Relaxed structures from a DFT study of MoF5 adsorbed on Si-terminated Mo5Si3(110)

They can include metastable forms and reference structures, such as a clean host or a free molecule. Learned potentials proposed many of the starting structures, and made any amorphous part.

A slab (F5Mo31Si24), relaxed in rev-vdW-DF2 with the first 21 atoms held:
60
Lattice="10.0396 0 0 -0.743 10.012 0 0 0 22.5" pbc="T T F"
Si 9.141 0.834 6
Si 7.344 2.503 6
Si 5.547 4.172 6
Si 3.75 5.84 6
Si 1.953 7.509 6
Si 0.156 9.178 6
Mo 6.842 0.161 7.01
Mo 1.4 1.508 7.01
Mo 3.248 3.498 7.01
Mo 7.846 4.845 7.01
Mo -0.346 6.835 7.01
Mo 4.251 8.183 7.01
Si 4.121 0.834 7.129
Si 0.527 4.172 7.129
Si 6.973 7.509 7.129
Mo 8.93 2.409 8.058
Mo 5.758 2.597 8.058
Mo 5.335 5.746 8.058
Mo 2.164 5.935 8.058
Mo 1.741 9.083 8.058
Mo 8.61 9.272 8.058
Mo 5.007 0.007 9.419
Si 0.762 0.83 9.393
Si 7.477 0.846 9.396
Mo 3.235 1.646 9.415
Mo 1.404 3.351 9.432
Si 3.872 4.176 9.375
Si 7.215 4.16 9.393
Mo -0.358 4.987 9.431
Mo 7.846 6.687 9.416
Si 0.282 7.51 9.375
Si 3.63 7.515 9.39
Mo 6.08 8.333 9.419
Mo 5.314 5.805 10.741
Mo 2.146 5.918 10.717
Mo 1.798 9.069 10.741
Mo 8.932 2.415 10.843
Mo 5.716 2.595 10.757
Mo 8.607 9.233 10.757
Mo 1.473 1.514 11.731
Mo 3.213 3.469 11.717
Mo 7.842 4.922 11.731
Mo -0.377 6.802 11.717
Si 4.123 0.848 11.791
Si 0.521 4.17 11.844
Si 6.981 7.515 11.791
Mo 6.842 0.164 11.863
Mo 4.242 8.177 11.876
Si 5.535 4.269 12.731
Si 0.25 9.177 12.731
Si 9.265 0.786 12.755
Si 7.283 2.628 12.755
Si 3.679 5.788 12.786
Si 1.901 7.437 12.786
F 4.632 8.6 13.947
Mo 6.765 0.087 14.247
F 8.966 0.688 14.441
F 7.202 2.323 14.441
F 5.157 0.91 14.757
F 6.961 8.56 14.765

A slab (F5Mo31Si24), relaxed in rev-vdW-DF2 with the first 21 atoms held:
60
Lattice="10.0396 0 0 -0.743 10.012 0 0 0 22.5" pbc="T T F"
Si 9.141 0.834 6
Si 7.344 2.503 6
Si 5.547 4.172 6
Si 3.75 5.84 6
Si 1.953 7.509 6
Si 0.156 9.178 6
Mo 6.842 0.161 7.01
Mo 1.4 1.508 7.01
Mo 3.248 3.498 7.01
Mo 7.846 4.845 7.01
Mo -0.346 6.835 7.01
Mo 4.251 8.183 7.01
Si 4.121 0.834 7.129
Si 0.527 4.172 7.129
Si 6.973 7.509 7.129
Mo 8.93 2.409 8.058
Mo 5.758 2.597 8.058
Mo 5.335 5.746 8.058
Mo 2.164 5.935 8.058
Mo 1.741 9.083 8.058
Mo 8.61 9.272 8.058
Mo 5.012 0.013 9.421
Si 0.773 0.828 9.379
Si 7.465 0.839 9.381
Mo 3.232 1.653 9.398
Mo 1.403 3.354 9.431
Si 3.868 4.182 9.386
Si 7.22 4.167 9.378
Mo -0.354 4.989 9.425
Mo 7.864 6.696 9.403
Si 0.312 7.516 9.387
Si 3.622 7.509 9.426
Mo 6.086 8.341 9.419
Mo 8.936 2.409 10.738
Mo 5.753 2.558 10.741
Mo 5.354 5.769 10.738
Mo 8.566 9.274 10.733
Mo 2.16 5.928 10.824
Mo 1.774 9.108 10.801
Si 4.041 0.901 11.747
Mo 1.393 1.527 11.725
Mo 3.227 3.441 11.719
Mo 7.85 4.847 11.725
Mo -0.426 6.813 11.695
Mo 6.835 0.12 11.802
Si 0.516 4.179 11.845
Si 7.008 7.462 11.772
Mo 4.296 8.182 11.932
Si 5.54 4.122 12.742
Si 0.075 9.144 12.747
Si 9.148 0.846 12.793
Si 7.358 2.508 12.776
Si 3.781 5.747 12.784
Si 1.856 7.481 12.799
F 5.114 9.322 13.593
F 1.859 7.138 14.43
Mo 4.353 7.469 14.547
F 6.187 7.251 14.713
F 3.423 8.84 15.4
F 4.037 6.067 15.763

A slab (F5Mo31Si24, net moment 0.8 μB), relaxed in rev-vdW-DF2 with the first 21 atoms held:
60
Lattice="10.0396 0 0 -0.743 10.012 0 0 0 22.5" pbc="T T F"
Si 9.141 0.834 6
Si 7.344 2.503 6
Si 5.547 4.172 6
Si 3.75 5.84 6
Si 1.953 7.509 6
Si 0.156 9.178 6
Mo 6.842 0.161 7.01
Mo 1.4 1.508 7.01
Mo 3.248 3.498 7.01
Mo 7.846 4.845 7.01
Mo -0.346 6.835 7.01
Mo 4.251 8.183 7.01
Si 4.121 0.834 7.129
Si 0.527 4.172 7.129
Si 6.973 7.509 7.129
Mo 8.93 2.409 8.058
Mo 5.758 2.597 8.058
Mo 5.335 5.746 8.058
Mo 2.164 5.935 8.058
Mo 1.741 9.083 8.058
Mo 8.61 9.272 8.058
Mo 4.998 0.002 9.445
Si 0.773 0.819 9.378
Si 7.474 0.827 9.367
Mo 3.248 1.655 9.416
Mo 1.406 3.346 9.419
Si 3.877 4.192 9.384
Si 7.207 4.183 9.374
Mo -0.346 4.993 9.423
Mo 7.853 6.687 9.408
Si 0.306 7.519 9.38
Si 3.617 7.513 9.412
Mo 6.089 8.33 9.419
Mo 8.941 2.445 10.706
Mo 5.744 2.564 10.712
Mo 5.356 5.773 10.787
Mo 2.165 5.915 10.778
Mo 1.767 9.121 10.785
Mo 8.585 9.251 10.757
Mo 6.841 0.182 11.702
Mo 1.399 1.533 11.714
Mo 3.241 3.439 11.721
Mo 7.861 4.84 11.721
Mo -0.412 6.789 11.682
Si 4.097 0.843 11.837
Si 0.537 4.164 11.844
Si 7.005 7.486 11.783
Mo 4.293 8.191 11.892
Si 9.141 0.916 12.721
Si 5.544 4.086 12.731
Si 7.344 2.496 12.756
Si 3.765 5.751 12.78
Si 1.832 7.443 12.751
Si 0.085 9.159 12.808
F 4.979 8.543 13.933
F -0.054 9.11 14.438
F 3.947 5.952 14.49
Mo 3.175 8.051 14.615
F 2.755 9.861 14.818
F 2.223 7.234 15.983

A slab (F5Mo31Si24), relaxed in rev-vdW-DF2 with the first 21 atoms held:
60
Lattice="10.0396 0 0 -0.743 10.012 0 0 0 22.5" pbc="T T F"
Si 9.141 0.834 6
Si 7.344 2.503 6
Si 5.547 4.172 6
Si 3.75 5.84 6
Si 1.953 7.509 6
Si 0.156 9.178 6
Mo 6.842 0.161 7.01
Mo 1.4 1.508 7.01
Mo 3.248 3.498 7.01
Mo 7.846 4.845 7.01
Mo -0.346 6.835 7.01
Mo 4.251 8.183 7.01
Si 4.121 0.834 7.129
Si 0.527 4.172 7.129
Si 6.973 7.509 7.129
Mo 8.93 2.409 8.058
Mo 5.758 2.597 8.058
Mo 5.335 5.746 8.058
Mo 2.164 5.935 8.058
Mo 1.741 9.083 8.058
Mo 8.61 9.272 8.058
Mo 5.005 0.011 9.427
Si 0.762 0.836 9.396
Si 7.475 0.821 9.367
Mo 3.229 1.647 9.449
Mo 1.421 3.337 9.392
Si 3.871 4.188 9.367
Si 7.251 4.169 9.394
Mo -0.357 5.003 9.409
Si 0.283 7.512 9.403
Si 3.639 7.51 9.373
Mo 6.098 8.327 9.428
Mo 7.87 6.692 9.462
Mo 8.89 2.371 10.734
Mo 5.72 2.584 10.691
Mo 5.394 5.75 10.741
Mo 2.18 5.965 10.737
Mo 1.738 9.17 10.725
Mo 8.62 9.212 10.751
Si 0.554 4.173 11.642
Mo 6.832 0.153 11.722
Mo 3.264 3.484 11.692
Mo 4.266 8.184 11.722
Mo 7.844 4.91 11.839
Mo -0.309 6.803 11.829
Si 4.153 0.828 11.861
Mo 1.42 1.553 11.852
Si 6.955 7.536 11.854
Si 2.024 7.578 12.744
Si 9.055 0.765 12.8
Si 7.259 2.452 12.796
Si 5.468 4.113 12.772
Si 3.762 5.837 12.753
Si 0.199 9.167 12.794
Mo 9.484 3.49 13.742
F 0.128 5.546 13.699
F 1.343 2.469 13.8
F 7.945 4.866 13.98
F 9.227 1.256 14.43
F -0.233 3.754 15.57

A slab (F5Mo31Si24), relaxed in rev-vdW-DF2 with the first 21 atoms held:
60
Lattice="10.0396 0 0 -0.743 10.012 0 0 0 22.5" pbc="T T F"
Si 9.141 0.834 6
Si 7.344 2.503 6
Si 5.547 4.172 6
Si 3.75 5.84 6
Si 1.953 7.509 6
Si 0.156 9.178 6
Mo 6.842 0.161 7.01
Mo 1.4 1.508 7.01
Mo 3.248 3.498 7.01
Mo 7.846 4.845 7.01
Mo -0.346 6.835 7.01
Mo 4.251 8.183 7.01
Si 4.121 0.834 7.129
Si 0.527 4.172 7.129
Si 6.973 7.509 7.129
Mo 8.93 2.409 8.058
Mo 5.758 2.597 8.058
Mo 5.335 5.746 8.058
Mo 2.164 5.935 8.058
Mo 1.741 9.083 8.058
Mo 8.61 9.272 8.058
Mo 4.997 0.014 9.421
Si 7.46 0.828 9.355
Si 0.778 0.852 9.395
Mo 3.234 1.659 9.445
Mo 1.409 3.354 9.438
Si 3.873 4.182 9.367
Si 7.243 4.167 9.411
Mo -0.354 4.99 9.434
Mo 7.857 6.678 9.448
Si 0.292 7.515 9.365
Si 3.63 7.524 9.373
Mo 6.09 8.321 9.424
Mo 8.912 2.364 10.691
Mo 5.715 2.57 10.72
Mo 5.412 5.742 10.714
Mo 2.182 5.949 10.709
Mo 1.722 9.16 10.736
Mo 8.586 9.236 10.702
Mo 6.795 0.081 11.682
Mo 3.266 3.502 11.705
Mo -0.343 6.866 11.696
Mo 4.228 8.154 11.735
Si 4.127 0.814 11.845
Si 0.568 4.25 11.811
Mo 1.402 1.579 11.871
Mo 7.937 4.826 11.933
Si 6.971 7.503 11.853
Si 5.517 4.187 12.739
Si 3.769 5.845 12.735
Si 1.941 7.526 12.746
Si 9.02 0.709 12.811
Si 7.197 2.331 12.771
Si 0.111 9.14 12.774
F 1.021 4.425 13.649
Mo 9.512 3.038 13.816
F 1.283 1.96 13.948
F 8.38 4.771 14.008
F 7.379 2.397 14.477
F 9.757 3.23 15.669
